Relaxed crystal structures

SbSI (Pnma), relaxed in PBE:
{"group": "Pnma", "cell": {"a": 9.061, "b": 4.116, "c": 10.977}, "sites": [["Sb", "4c", 0.0957, 0.25, 0.125], ["S", "4c", 0.3456, 0.25, 0.4696], ["I", "4c", 0.0344, 0.25, 0.6893]]}

KSrSb (Pnma), relaxed in PBE:
{"group": "Pnma", "cell": {"a": 9.083, "b": 5.478, "c": 9.818}, "sites": [["K", "4c", 0.0169, 0.25, 0.6734], ["Sr", "4c", 0.1511, 0.25, 0.0802], ["Sb", "4c", 0.2828, 0.25, 0.3965]]}

KBaSb (Pnma), relaxed in PBE:
{"group": "Pnma", "cell": {"a": 8.747, "b": 5.773, "c": 10.398}, "sites": [["K", "4c", 0.0115, 0.25, 0.6836], ["Ba", "4c", 0.1679, 0.25, 0.0843], ["Sb", "4c", 0.2678, 0.25, 0.4055]]}

KCaSb (Pnma), relaxed in PBE:
{"group": "Pnma", "cell": {"a": 8.994, "b": 5.267, "c": 9.293}, "sites": [["K", "4c", 0.0136, 0.25, 0.6705], ["Ca", "4c", 0.1458, 0.25, 0.0769], ["Sb", "4c", 0.2924, 0.25, 0.3922]]}

NaSrSb (Pnma), relaxed in PBE:
{"group": "Pnma", "cell": {"a": 8.292, "b": 4.882, "c": 9.639}, "sites": [["Sr", "4c", 0.037, 0.25, 0.6808], ["Na", "4c", 0.1361, 0.25, 0.06], ["Sb", "4c", 0.2491, 0.25, 0.3765]]}

NaCaSb (Pnma), relaxed in PBE:
{"group": "Pnma", "cell": {"a": 7.937, "b": 4.702, "c": 9.482}, "sites": [["Ca", "4c", 0.0432, 0.25, 0.6757], ["Na", "4c", 0.1345, 0.25, 0.0575], ["Sb", "4c", 0.238, 0.25, 0.3714]]}

CsSrSb (P4/nmm), relaxed in PBE:
{"group": "P4/nmm", "origin": 2, "cell": {"a": 5.738, "c": 8.921}, "sites": [["Cs", "2c", 0.25, 0.25, 0.3699], ["Sr", "2a", 0.75, 0.25, 0], ["Sb", "2c", 0.25, 0.25, 0.8063]]}
